Relaxed structures: amorphous Ge5S79Se16

A learned potential made each cell by melting and quenching, and DFT then relaxed it at 0 K.

A cell of the glass, with its volume free (Ge5S79Se16), relaxed in r2SCAN+rVV10:
100
Lattice="14.0345 0 0 0 14.0345 0 0 0 14.0345" pbc="T T T"
S 12.424 0.437 0.073
S 7.578 9.8 0.31
S 2.085 0.847 0.351
S 10.973 9.177 0.411
S 2.15 6.193 0.461
S 6.798 1.132 0.821
S 5.905 10.849 0.76
S 1.8 9.655 0.943
S 2.013 2.792 1.045
S 12.172 10.755 0.984
Se 10.409 3.702 1.106
S 13.097 6.534 1.217
S 5.146 5.837 1.297
S 0.093 3.235 1.594
Se 11.207 7.527 1.837
Ge 2.669 7.827 1.947
S 2.383 11.382 1.873
S 4.923 7.743 2.108
S 11.214 11.994 2.285
S 5.331 13.123 2.891
S 7.962 6.125 2.983
S 0.77 12.037 3.003
Ge 9.3 4.265 3.108
S 4.055 0.668 3.214
S 6.042 3.311 3.361
S 13.714 2.51 3.48
S 0.025 8.494 3.73
S 7.966 2.626 3.92
S 1.833 7.412 3.963
S 11.797 11.277 4.149
S 4.762 11.56 4.104
S 8.876 7.485 4.221
S 4.897 2.063 4.473
S 10.569 0.909 4.621
S 10.816 4.633 4.687
S 14.033 3.96 4.899
S 10.074 10.695 5.043
S 1.276 12.238 4.966
S 8.884 13.784 5.211
Se 12.965 8.098 5.498
S 1.923 3.758 5.569
S 5.974 11.681 5.742
Ge 9.422 5.979 5.816
S 4.438 7.673 6.035
S 1.408 10.436 6.011
S 11.827 0.967 6.211
S 9.595 12.266 6.317
S 2.024 1.875 6.451
Se 7.424 4.904 6.491
S 6.292 8.22 6.751
S 13.714 9.923 6.848
S 5.348 13.349 6.768
S 10.508 6.879 7.539
S 3.235 7.381 7.639
S 6.926 6.614 7.829
S 9.367 8.653 7.848
Se 3.504 12.918 7.78
Se 10.723 1.626 8.017
S 1.08 1.795 8.224
S 10.705 3.814 8.347
Se 3.52 5.272 8.355
S 13.996 5.024 8.618
S 10.64 9.945 8.556
S 6.262 1.768 8.822
S 0.022 7.023 8.932
S 7.744 0.349 9.064
S 6.412 11.309 9.063
Se 4.296 11.182 9.34
S 2.622 2.295 9.617
Se 12.739 13.145 9.603
Se 12.3 4.22 9.811
S 13.573 11.174 10.148
S 10.587 12.896 10.162
S 7.121 12.865 10.259
S 4.318 5.391 10.416
S 6.349 5.095 10.644
S 10.736 9.346 10.722
Ge 6.544 2.851 10.798
Se 1.147 7.333 10.843
S 9.523 7.803 10.847
S 2.109 13.598 11.026
S 7.567 8.522 11.057
S 1.658 3.112 11.201
S 8.608 2.436 11.595
S 9.41 4.313 11.857
S 13.994 11.402 12.141
S 4.976 1.944 12.174
S 1.955 11.949 12.224
Se 10.507 12.224 12.241
Ge 1.214 1.191 12.336
Se 13.47 7.873 12.305
S 13.069 1.67 12.557
Se 6.981 8.041 13.106
Se 5.49 12.337 13.225
S 12.81 5.978 13.321
S 7.164 13.849 13.44
S 10.53 0.006 13.552
S 4.027 6.01 13.654
Se 8.948 5.101 13.829
S 5.472 2.673 13.963

A cell of the glass, with its volume free (Ge5S79Se16), relaxed in r2SCAN+rVV10:
100
Lattice="14.0048 0 0 0 14.0048 0 0 0 14.0048" pbc="T T T"
Ge 10.186 7.331 0.078
S 5.478 3.141 0.169
S 10.634 1.303 0.552
S 9.048 9.194 0.642
S 1.044 13.58 0.719
Se 2.682 10.496 0.803
S 8.688 4.555 0.953
S 4.137 2.006 1.171
S 7.255 8.505 1.378
S 2.739 12.637 1.409
S 1.008 6.437 1.466
S 10.206 5.741 1.695
S 4.217 5.765 1.706
S 9.61 0.225 1.928
Se 6.351 11.943 1.934
S 7.817 1.348 2.117
S 13.902 0.21 2.309
S 2.349 5.15 2.335
S 12.875 3.403 2.445
S 0.499 2.214 2.568
S 2.627 9.098 2.556
S 13.563 11.092 2.579
S 0.865 8.057 2.704
S 4.657 2.458 3.167
S 11.914 10.062 3.187
Ge 6.744 13.812 3.317
S 5.158 11.022 3.571
S 10.494 11.368 3.741
S 4.792 0.662 4.1
S 0.597 11.67 4.3
S 10.343 2.49 4.391
S 12.112 3.519 4.406
S 6.538 6.47 4.534
S 8.763 3.87 4.567
S 10.927 6.633 4.815
S 6.429 9.991 4.807
S 9.475 8.088 4.928
S 8.149 13.313 4.998
S 0.935 9.914 5.29
S 4.89 5.774 5.368
S 3.592 7.487 5.497
Se 11.047 11.891 5.915
S 0.777 2.101 5.965
Se 1.719 6.503 6.03
Se 7.528 3.022 6.135
Ge 7.089 11.683 6.143
Se 7.893 7.337 6.229
S 12.14 6.712 6.472
S 2.053 0.665 6.571
S 11.657 9.907 6.645
S 3.525 11.426 6.658
Se 5.237 12.806 7.131
Se 13.772 10.064 7.182
S 0.694 13.232 7.35
S 0.43 3.436 7.508
S 11.156 3.76 7.61
Se 8.737 11.01 7.746
S 11.15 5.767 8.017
S 7.846 4.042 8.154
S 1.282 6.873 8.158
S 8.983 0.703 8.407
S 5.653 6.598 8.423
S 2.728 10.863 8.387
S 12.762 2.901 8.563
S 5.989 4.582 8.73
S 1.511 12.57 9.024
S 7.176 0.607 9.364
Se 2.212 5.273 9.408
Se 10.433 13.415 9.44
S 7.441 10.482 9.489
S 8.05 8.531 9.803
S 6.349 7.477 10.164
S 11.943 8.369 10.161
S 3.4 6.565 10.732
S 2.417 1.897 10.812
S 11.26 0.865 10.928
S 7.446 1.899 10.954
Se 10.768 10.01 10.959
S 0.521 1.285 11.081
S 4.293 13.18 11.075
S 4.318 10.128 11.258
S 13.034 5.339 11.401
S 12.401 11.497 11.482
S 3.04 11.605 11.786
Ge 13.019 7.484 11.954
S 1.04 8.509 11.954
S 3.711 0.816 12.052
Se 9.175 6.236 12.215
S 2.31 6.966 12.42
S 8.414 13.096 12.538
Se 6.074 10.244 12.586
S 7.24 0.754 12.664
S 13.776 2.274 12.824
Se 0.523 4.283 12.758
Ge 10.5 13.904 12.798
S 9.369 4.182 13.092
S 11.869 12.15 13.323
Se 5.975 8.1 13.656
S 4.493 4.94 13.862
S 12.269 8.155 13.942

A cell of the glass, with its volume free (Ge5S79Se16), relaxed in r2SCAN+rVV10:
100
Lattice="14.2987 0 0 0 14.2987 0 0 0 14.2987" pbc="T T T"
S 6.301 6.364 0.036
S 2.482 5.192 0.124
Ge 5.863 10.503 0.174
S 4.049 11.789 0.307
S 5.631 0.989 0.412
Se 10.843 0.555 0.606
S 12.635 6.763 0.695
S 7.58 11.803 0.794
Se 12.799 10.871 0.888
Se 0.518 12.056 0.964
S 3.774 4.043 1.217
S 2.683 2.368 1.693
Se 8.866 3.773 1.843
S 5.898 8.944 1.763
S 0.095 14.036 1.845
S 3.928 8.408 1.862
S 13.949 7.654 1.953
S 6.629 0.726 2.185
S 4.251 12.185 2.313
Ge 6.425 12.787 2.446
S 9.869 14.075 2.445
S 9.563 5.738 2.62
S 12.896 3.283 2.747
Se 12.848 9.426 2.73
S 0.385 4.294 2.987
S 1.793 2.889 3.48
S 8.05 6.726 3.559
S 11.035 12.867 3.611
Ge 3.466 9.089 3.973
Se 0.011 13.693 4.02
S 2.289 7.222 4.298
S 2.103 10.822 4.332
S 11.774 3.781 4.399
S 7.217 12.038 4.424
S 12.243 14.201 4.588
S 3.484 0.07 4.728
S 5.422 9.291 5.124
S 5.943 4.814 5.168
S 7.785 5.756 5.361
S 4.637 1.573 5.505
S 5.603 11.31 5.468
S 12.936 10.746 5.874
Se 0.901 7.637 5.976
Ge 0.801 10.013 5.954
S 12.602 2.908 6.05
S 4.68 5.89 6.331
S 10.456 8.041 6.312
S 1.361 4.08 6.407
S 2.256 14.23 6.387
S 13.703 4.417 6.916
S 8.8 9.146 6.891
S 9.377 11.097 6.985
Se 5.589 0.519 7.18
S 12.854 11.728 7.611
S 3.301 9.855 7.927
Se 3.661 13.448 7.853
S 2.29 3.163 7.998
S 11.371 7.324 7.979
S 1.477 10.8 7.97
S 5.024 4.977 8.205
S 8.083 2.731 8.3
S 9.939 3.43 8.397
S 13.055 8.493 8.475
S 3.015 7.979 8.712
S 11.077 1.665 8.854
S 3.166 4.747 8.986
S 9.568 11.639 8.998
Se 8.411 13.479 9.138
S 12.392 10.241 9.159
S 12.722 2.416 9.723
S 6.428 13.018 10.028
S 4.337 1.582 10.306
S 7.544 2.42 10.368
S 8.846 6.294 10.364
S 5.692 3.16 10.622
S 6.892 6.912 10.635
S 3.84 8.011 10.586
S 1.124 12.381 10.757
S 9.899 7.95 10.897
S 12.493 13.634 11.059
Se 11.644 5.042 11.467
S 0.434 10.651 11.569
S 12.201 2.943 11.665
S 0.1 13.898 11.738
S 13.596 6.125 11.895
Se 1.721 2.863 12.016
S 3.397 1.402 12.094
Se 2.274 7.943 12.153
Se 6.828 12.862 12.174
S 6.025 9.698 12.424
S 2.823 4.735 12.457
S 11.561 12.421 12.458
Ge 7.114 7.742 12.732
S 1.883 9.973 12.888
Se 7.108 0.78 13.095
S 12.963 7.606 13.109
Se 9.462 7.95 13.094
S 10.092 13.606 13.23
S 6.737 4.532 13.521
S 8.683 4.106 13.967

A cell of the glass, with its volume free (Ge5S79Se16), relaxed in r2SCAN+rVV10:
100
Lattice="14.1343 0 0 0 14.1343 0 0 0 14.1343" pbc="T T T"
S 3.451 2.286 0.116
S 2.125 8.271 0.179
Se 7.333 7.513 0.262
S 5.088 7.681 0.444
S 11.07 9.361 0.418
S 4.945 13.529 0.605
S 3.167 0.38 0.863
Ge 0.119 8.898 0.939
S 0.296 3.45 0.981
Ge 11.97 11.353 0.974
S 1.602 5.058 1.21
S 6.702 10.807 1.297
S 0.026 11.102 1.31
S 4.406 3.502 1.427
S 12.567 4.079 1.538
S 8.289 0.002 1.845
Se 8.07 9.156 1.797
Ge 5.066 9.394 1.887
S 3.105 10.404 2.34
S 2.904 4.364 2.601
S 10.131 13.965 2.646
S 13.614 7.722 2.748
S 8.824 5.051 2.856
Se 10.614 11.798 2.869
S 3.854 11.988 3.429
S 0.62 13.896 3.71
S 9.007 6.836 3.807
S 5.798 8.366 3.77
S 13.254 1.174 3.947
S 8.107 3.718 4.276
S 13.781 8.931 4.402
S 9.6 2.353 4.48
S 3.885 7.949 4.542
S 10.907 7.065 4.63
S 0.395 4.808 4.79
Se 11.354 3.571 5.139
S 5.082 0.72 5.194
S 8.049 10.507 5.153
Se 4.757 11.261 5.31
S 0.364 12.819 5.41
S 5.175 2.701 5.567
Se 4.173 6.096 5.654
S 0.9 7.904 5.668
S 1.482 3.388 5.79
Ge 13.983 1.844 5.977
S 13.993 6.221 6.202
Se 7.138 8.673 6.418
S 10.963 11.514 6.488
S 8.828 11.738 6.456
S 10.681 7.626 6.582
Se 6.597 0.023 6.689
S 0.959 0.081 6.844
S 12.207 2.755 7.023
S 3.525 12.017 6.965
Se 11.35 13.554 7.116
S 4.334 2.827 7.451
S 2.056 10.708 7.474
S 8.287 3.965 7.637
S 4.708 6.746 7.725
S 10.852 6.066 7.926
S 8.157 9.006 8.272
Ge 5.555 1.194 8.473
S 2.918 7.341 8.522
S 8.981 5.637 8.632
S 8.73 2.281 8.704
Se 2.948 9.467 9.097
S 13.822 7.597 9.208
S 11.829 13.406 9.291
S 11.405 9.741 9.429
S 3.987 14.067 9.525
Se 6.569 9.806 9.632
Se 2.194 4.471 9.725
Se 1.468 2.247 9.828
S 7.134 1.862 9.949
S 13.366 9.439 9.986
S 10.165 13.797 10.408
S 8.872 12.193 10.455
S 13.45 6.077 10.555
S 6.471 5.119 10.729
S 3.109 1.178 10.888
S 10.119 9.176 10.9
S 1.121 5.524 11.362
S 5.558 6.847 11.407
S 6.818 8.475 11.367
S 12.728 2.323 11.801
S 8.137 4.714 11.869
S 9.558 10.906 11.914
Se 2.081 9.069 12.212
S 2.431 11.199 12.353
S 4.564 11.167 12.456
S 13.195 13.273 12.506
S 5.088 13.085 12.714
S 13.898 1.012 12.901
S 11.14 2.898 12.972
Se 12.681 8.384 13.392
S 6.9 2.068 13.604
S 7.602 3.999 13.731
Se 8.434 0.5 13.757
S 11.578 13.104 13.76
S 11.683 4.646 13.895

A cell of the glass, with its volume free (Ge5S79Se16), relaxed in r2SCAN+rVV10:
100
Lattice="14.0484 0 0 0 14.0484 0 0 0 14.0484" pbc="T T T"
Se 1.555 7.427 0.481
S 1.523 10.754 0.565
S 2.366 5.366 0.684
S 6.264 8.726 1.021
S 10.548 13.741 1.04
S 7.08 1.859 1.063
S 3.938 1.357 1.47
S 3.241 11.192 1.595
S 1.956 1.387 1.726
Se 7.67 5.826 1.831
Se 13.7 7.436 1.832
S 13.959 10.994 1.838
S 4.612 8.119 1.985
S 13.989 3.911 2.187
S 13.897 13.014 2.17
S 7.759 0.527 2.464
S 9.791 0.767 2.628
Se 8.734 3.982 2.716
S 4.621 0.162 3.042
S 3.73 9.75 2.953
S 12.303 3.369 3.124
Se 9.694 8.548 3.105
Se 1.627 2.975 3.287
S 10.367 11.834 3.727
S 0.745 6.982 3.796
S 0.678 13.326 4.014
S 5.378 4.396 4.144
S 11.705 5.186 4.068
S 7.819 8.826 4.149
S 11.12 9.977 4.087
S 9.846 4.603 4.555
S 4.296 1.285 4.718
S 5.869 2.586 4.985
Se 12.858 13.978 5.104
S 13.944 7.914 5.315
Se 0.941 9.955 5.509
Se 5.65 11.469 5.526
Se 3.79 7.573 5.694
Ge 9.314 12.333 5.7
S 7.198 13.068 5.7
Se 7.774 7.272 5.789
Ge 4.355 5.275 5.94
S 13.661 1.685 6.202
S 10.063 0.367 6.392
S 2.567 4.009 6.442
S 13.483 11.036 6.63
S 10.02 10.72 7.055
S 4.372 12.075 7.192
S 1.11 1.087 7.357
S 2.515 7.515 7.531
Se 6.638 8.322 7.52
S 11.326 3.946 7.854
S 5.482 4.968 7.851
S 10.121 5.568 7.988
Ge 3.719 3.672 8.323
S 10.63 14.044 8.323
S 4.217 1.498 8.555
S 8.651 10.905 8.605
S 13.706 10.858 8.67
S 13.03 4.252 8.979
S 8.192 8.967 8.972
S 4.912 11.142 8.976
S 3.633 7.992 9.141
S 7.917 3.408 9.287
S 12.42 9.39 9.305
S 13.48 7.649 9.365
S 8.984 0.287 9.561
S 8.818 5.162 9.614
S 3.326 9.998 9.554
Se 0.159 0.628 9.655
S 1.872 13.2 9.709
S 2.488 4.518 9.981
S 5.077 1.546 10.42
S 9.108 2.076 10.457
S 12.489 4.027 10.935
S 12.865 13.491 11.233
S 5.467 6.206 11.442
S 10.567 7.452 11.359
Se 0.207 7.394 11.453
S 2.063 12.433 11.456
S 3.57 1.498 11.834
S 10.186 11.756 11.843
Ge 3.285 3.723 11.9
Ge 12.301 6.082 11.907
S 8.335 11.039 12.075
S 4.285 7.656 12.338
S 5.273 4.547 12.597
S 13.809 14.029 12.917
Se 5.496 9.321 12.995
S 10.438 8.52 13.13
Se 11.56 10.363 13.076
S 7.368 1.004 13.24
S 6.229 13.356 13.182
S 1.559 4.136 13.306
S 9.936 4.513 13.513
S 10.814 1.057 13.583
S 12.755 1.646 13.67
S 8.52 5.883 13.689
S 7.459 11.832 13.796
S 11.813 5.318 13.992

A cell of the glass, with its volume free (Ge5S79Se16), relaxed in r2SCAN+rVV10:
100
Lattice="14.1239 0 0 0 14.1239 0 0 0 14.1239" pbc="T T T"
S 1.801 13.551 0.37
Ge 2.102 7.592 0.534
S 6.519 11.344 0.469
S 5.403 8.25 0.734
Se 13.575 5.755 0.902
S 11.401 8.517 1.136
S 12.09 0.134 1.324
Se 1.177 9.665 1.336
S 5.646 4.704 1.359
S 12.89 12.397 1.509
S 5.231 10.057 1.599
Se 8.275 2.34 1.719
S 6.086 2.737 1.724
S 6.733 12.908 1.7
S 10.45 10.231 1.758
S 1.147 4.749 1.884
S 2.313 6.346 2.444
S 8.882 6.288 2.552
Se 13.362 1.349 2.714
S 8.072 8.132 2.773
S 8.501 12.642 2.793
S 11.837 11.256 2.862
S 2.399 9.8 3.124
Se 11.443 4.264 3.272
Ge 5.894 5.335 3.519
S 2.631 13.692 3.583
S 3.012 1.583 3.795
S 8.067 5.083 4.042
S 5.073 7.398 4.032
S 11.895 2.242 4.075
Se 12.856 5.728 4.416
S 8.934 8.994 4.451
S 1.479 2.555 4.696
S 1.254 8.978 4.727
S 8.017 12.404 4.763
S 4.867 3.965 4.992
S 3.627 12.836 5.159
S 6.412 1.123 5.301
S 14.067 11.935 5.419
S 8.206 0.164 5.569
S 3.373 5.268 5.587
S 4.524 6.897 5.953
S 13.774 13.909 5.951
S 11.554 6.353 6.148
S 8.014 8.136 6.063
S 2.529 9.555 6.187
Se 11.621 8.525 6.25
Ge 2.005 11.741 6.283
S 6.448 9.374 6.643
S 1.754 2.389 6.801
S 5.347 0.996 7.052
S 8.162 3.256 7.124
S 12.647 3.472 7.354
Se 0.651 4.171 7.385
S 13.418 8.941 7.481
S 11.111 13.82 7.838
S 13.157 13.977 7.894
Se 8.512 5.243 8.018
Ge 6.289 2.675 8.242
S 2.108 12.517 8.384
Se 10.617 11.766 8.451
S 4.923 4.411 8.702
Se 3.036 7.198 8.696
Ge 7 9.745 8.795
S 6.655 11.957 9.021
S 3.858 9.175 9.213
S 0.883 11.065 9.241
S 12.081 3.062 9.265
S 13.018 8.395 9.419
S 9.04 8.975 9.352
S 13.942 6.568 9.66
S 3.369 1.273 9.943
S 9.273 4.715 10.022
S 11.307 4.833 10.031
S 1.385 1.79 10.122
S 6.868 1.912 10.3
S 5.596 8.747 10.254
S 1.709 6.756 10.41
S 5.846 4.921 10.496
S 10.544 11.952 10.675
S 7.188 12.118 11.01
S 8.951 13.168 11.032
S 3.726 13.673 10.984
Se 1.797 10.47 11.163
S 8.605 8.822 11.417
S 5.74 3.179 11.513
S 1.255 3.307 11.492
Se 10.072 7.379 12.136
S 11.289 1.724 12.211
S 9.401 2.341 12.498
S 0.194 11.216 12.496
S 4.621 0.022 12.771
Se 0.32 13.372 12.778
Se 11.797 8.681 13.099
Se 0.288 2.486 13.349
S 12.37 3.209 13.293
S 0.689 6.483 13.327
S 3.948 7.981 13.398
S 3.131 0.85 13.94
S 8.551 1.171 13.988
